Relaxed structures from a DFT study of the reaction InCH3(g) + H* → InH(CH3)* (insertion in a surface bond) at a surface Ga atom on H-covered GaN(0001)

They can include metastable forms and reference structures, such as a clean host or a free molecule. Learned potentials proposed many of the starting structures, and made any amorphous part.

A slab (B3CF9Ga48H21InN48), relaxed in r2SCAN+rVV10 with the first 45 atoms held:
131
Lattice="11.0051 0 0 -5.5026 9.5307 0 0 0 27.5" pbc="T T F"
F 3.091 1.156 6
F 8.459 2.099 6
F -0.544 3.099 6
F -2.412 4.332 6
F 2.956 5.276 6
F 4.958 6.276 6
F 3.091 7.509 6
F -2.546 8.453 6
F -0.544 9.453 6
B 3.668 0 6.457
B -1.834 3.177 6.457
B 3.668 6.354 6.457
H 9.171 0 6.987
H 0.917 1.588 6.987
H 6.42 1.588 6.987
H 3.668 3.177 6.987
H 0.917 4.765 6.987
H 6.42 4.765 6.987
H -1.834 6.354 6.987
H -4.585 7.942 6.987
H 0.917 7.942 6.987
N 3.668 0 7.997
N 9.171 0 7.997
N 0.917 1.588 7.997
N 6.42 1.588 7.997
N -1.834 3.177 7.997
N 3.668 3.177 7.997
N 0.917 4.765 7.997
N 6.42 4.765 7.997
N -1.834 6.354 7.997
N 3.668 6.354 7.997
N -4.585 7.942 7.997
N 0.917 7.942 7.997
Ga 1.834 0 8.635
Ga 7.337 0 8.635
Ga -0.917 1.588 8.635
Ga 4.586 1.588 8.635
Ga 1.834 3.177 8.635
Ga 7.337 3.177 8.635
Ga -0.917 4.765 8.635
Ga 4.585 4.765 8.635
Ga -3.668 6.354 8.635
Ga 1.834 6.354 8.635
Ga -0.917 7.942 8.635
Ga 4.585 7.942 8.635
N 1.83 -0.001 10.583
N 7.337 -0.001 10.569
N -0.916 1.584 10.583
N 4.589 1.589 10.581
N 1.831 3.178 10.566
N 7.334 3.174 10.581
N -0.915 4.769 10.583
N 4.589 4.76 10.575
N -3.668 6.357 10.566
N 1.825 6.355 10.573
N -0.914 7.939 10.583
N 4.589 7.951 10.573
Ga 0.917 1.589 11.225
Ga 6.421 1.585 11.227
Ga -1.833 3.176 11.227
Ga 3.666 3.176 11.219
Ga 0.92 4.769 11.23
Ga 6.422 4.767 11.219
Ga -1.835 6.355 11.225
Ga 3.665 6.359 11.207
Ga 0.921 7.941 11.233
Ga 6.414 7.941 11.23
Ga -1.834 9.529 11.227
Ga 3.668 9.528 11.233
N 3.663 6.363 13.144
N 0.919 1.593 13.165
N 6.422 1.584 13.17
N -1.832 3.176 13.198
N 3.658 3.175 13.152
N 0.927 4.768 13.167
N 6.427 4.774 13.152
N -1.838 6.355 13.164
N 0.927 7.944 13.17
N 6.413 7.935 13.167
N -1.835 9.529 13.199
N 3.662 9.524 13.17
Ga 4.596 1.617 13.797
Ga 10.1 1.555 13.806
Ga 1.831 3.18 13.839
Ga 7.307 3.181 13.796
Ga -0.895 4.793 13.803
Ga 4.58 4.775 13.768
Ga -3.669 6.358 13.838
Ga 1.845 6.357 13.838
Ga -0.894 7.915 13.806
Ga 4.578 7.935 13.837
Ga -3.703 9.525 13.803
Ga 1.836 9.527 13.857
N 4.59 4.757 15.67
N 7.334 0.005 15.774
N -0.901 1.568 15.771
N 4.594 1.607 15.779
N 1.834 3.178 15.764
N 7.317 3.179 15.779
N -0.901 4.789 15.77
N -3.669 6.355 15.762
N 1.833 6.358 15.765
N -0.907 7.918 15.771
N 4.582 7.946 15.763
N -3.697 9.528 15.77
Ga -1.824 3.178 16.036
Ga -1.84 9.522 16.036
Ga 3.663 3.216 16.401
Ga 6.389 4.79 16.397
Ga 3.672 6.348 16.412
Ga 0.932 1.61 16.517
Ga 6.436 1.56 16.525
Ga 0.944 4.773 16.501
Ga -1.86 6.352 16.517
Ga 0.942 7.944 16.512
Ga 6.399 7.922 16.499
Ga 3.655 9.51 16.512
H 3.742 3.411 18.008
H 6.184 4.821 18.006
H 9.181 0.001 18.066
H 0.946 1.595 18.07
H 6.397 1.628 18.076
H 0.959 4.76 18.061
H -1.856 6.333 18.069
H 0.911 7.936 18.066
H 6.399 7.897 18.061
In 4.19 5.486 18.811
H 5 3.948 20.889
C 4.537 4.932 20.854
H 5.199 5.665 21.314
H 3.589 4.913 21.391

A slab (B3CF9Ga48H21InN48), relaxed in r2SCAN+rVV10 with the first 45 atoms held:
131
Lattice="11.0051 0 0 -5.5026 9.5307 0 0 0 27.5" pbc="T T F"
F 3.091 1.156 6
F 8.459 2.099 6
F -0.544 3.099 6
F -2.412 4.332 6
F 2.956 5.276 6
F 4.958 6.276 6
F 3.091 7.509 6
F -2.546 8.453 6
F -0.544 9.453 6
B 3.668 0 6.457
B -1.834 3.177 6.457
B 3.668 6.354 6.457
H 9.171 0 6.987
H 0.917 1.588 6.987
H 6.42 1.588 6.987
H 3.668 3.177 6.987
H 0.917 4.765 6.987
H 6.42 4.765 6.987
H -1.834 6.354 6.987
H -4.585 7.942 6.987
H 0.917 7.942 6.987
N 3.668 0 7.997
N 9.171 0 7.997
N 0.917 1.588 7.997
N 6.42 1.588 7.997
N -1.834 3.177 7.997
N 3.668 3.177 7.997
N 0.917 4.765 7.997
N 6.42 4.765 7.997
N -1.834 6.354 7.997
N 3.668 6.354 7.997
N -4.585 7.942 7.997
N 0.917 7.942 7.997
Ga 1.834 0 8.635
Ga 7.337 0 8.635
Ga -0.917 1.588 8.635
Ga 4.586 1.588 8.635
Ga 1.834 3.177 8.635
Ga 7.337 3.177 8.635
Ga -0.917 4.765 8.635
Ga 4.585 4.765 8.635
Ga -3.668 6.354 8.635
Ga 1.834 6.354 8.635
Ga -0.917 7.942 8.635
Ga 4.585 7.942 8.635
N 1.831 0.001 10.582
N 7.336 0 10.566
N -0.914 1.587 10.582
N 4.585 1.594 10.583
N 1.836 3.176 10.567
N 7.332 3.179 10.583
N -0.917 4.769 10.582
N 4.59 4.758 10.573
N 1.827 6.352 10.574
N 7.337 6.351 10.567
N -0.917 7.939 10.582
N 4.59 7.948 10.574
Ga 3.668 0.001 11.227
Ga 0.919 1.59 11.228
Ga 6.419 1.589 11.222
Ga -1.835 3.177 11.227
Ga 3.669 3.183 11.235
Ga 0.918 4.763 11.225
Ga 6.414 4.768 11.235
Ga 3.67 6.35 11.209
Ga -1.837 6.353 11.228
Ga -4.584 7.94 11.225
Ga 0.918 7.94 11.223
Ga 3.67 9.529 11.222
N 3.671 6.348 13.145
N 3.669 0.001 13.199
N 0.92 1.593 13.169
N 6.42 1.587 13.16
N 3.664 3.189 13.173
N 9.17 3.177 13.199
N 0.922 4.756 13.158
N 6.412 4.775 13.173
N -1.839 6.354 13.169
N -4.58 7.933 13.158
N 0.923 7.943 13.158
N 3.664 9.527 13.158
Ga 7.336 0.001 13.822
Ga 4.597 1.623 13.805
Ga 10.1 1.559 13.8
Ga 7.301 3.184 13.805
Ga -0.895 4.791 13.804
Ga 1.843 6.345 13.801
Ga -0.898 7.917 13.8
Ga 4.588 7.93 13.8
Ga -3.701 9.524 13.804
Ga 1.836 3.179 13.855
Ga 4.579 4.777 13.851
Ga 7.334 6.353 13.856
N 7.335 0.002 15.745
N 1.824 6.341 15.712
N 4.601 7.945 15.71
N 1.813 0.001 15.772
N 4.601 1.614 15.769
N 10.095 1.565 15.784
N 1.831 3.175 15.773
N 7.306 3.176 15.769
N -0.908 4.785 15.771
N 4.581 4.772 15.784
N -3.665 6.355 15.773
N -0.9 7.925 15.783
Ga 3.669 0.009 16.038
Ga 9.162 3.181 16.038
Ga 3.661 6.366 16.415
Ga 0.955 7.927 16.41
Ga 3.662 9.49 16.407
Ga 0.937 1.612 16.524
Ga 6.432 1.568 16.51
Ga 3.654 3.201 16.518
Ga 0.943 4.768 16.487
Ga 6.406 4.79 16.518
Ga -1.865 6.349 16.525
Ga 6.403 7.921 16.486
H 0.952 4.844 18.048
H 1.135 7.888 18.018
H 6.325 7.952 18.047
H 3.603 9.318 18.018
H 6.447 1.542 18.064
H 0.895 1.574 18.076
H 3.666 3.162 18.071
H 6.435 4.757 18.07
H -1.809 6.368 18.076
In 3.166 7.254 18.817
C 2.876 7.813 20.869
H 2.001 8.456 20.944
H 3.755 8.352 21.221
H 2.73 6.922 21.477
